Relaxed structures from a DFT study of perovskite SrHfO3; (111) film at -2% biaxial strain

They can include metastable forms, forms that only their symmetry keeps from distorting, and reference structures, such as a clean host or a free molecule. Many lattices were held, and may come from another functional. Learned potentials proposed many of the starting structures, and made any amorphous part.

A crystal, started in the perovskite structure (SrHfO3), relaxed in PBEsol while clamped as a (111) film:
{"group": "P2_1/c", "cell": {"a": 8.059, "b": 5.643, "c": 5.801, "beta": 91.89}, "sites": [["Hf", "2c", 0, 0, 0.5], ["Hf", "2d", 0.5, 0, 0.5], ["O", "4e", 0.0401, 0.7148, 0.2852], ["O", "4e", 0.2499, 0.0758, 0.4803], ["O", "4e", 0.46, 0.71, 0.2873], ["Sr", "4e", 0.2502, 0.5084, 0.5349]]}

A crystal, started in the perovskite structure (SrHfO3), relaxed in r2SCAN+rVV10 while clamped as a (111) film:
{"group": "P2_1/c", "cell": {"a": 8.072, "b": 5.648, "c": 5.799, "beta": 91.88}, "sites": [["Hf", "2c", 0, 0, 0.5], ["Hf", "2d", 0.5, 0, 0.5], ["O", "4e", 0.0381, 0.7159, 0.2841], ["O", "4e", 0.2499, 0.0723, 0.4826], ["O", "4e", 0.4619, 0.7108, 0.2867], ["Sr", "4e", 0.2501, 0.5075, 0.5321]]}

A crystal, started in the perovskite structure (SrHfO3), relaxed in LDA while clamped as a (111) film:
{"group": "P2_1/c", "cell": {"a": 7.99, "b": 5.595, "c": 5.757, "beta": 91.92}, "sites": [["Hf", "2c", 0, 0, 0.5], ["Hf", "2d", 0.5, 0, 0.5], ["O", "4e", 0.0415, 0.7138, 0.2862], ["O", "4e", 0.2498, 0.0783, 0.479], ["O", "4e", 0.4587, 0.7084, 0.2887], ["Sr", "4e", 0.2502, 0.509, 0.5372]]}
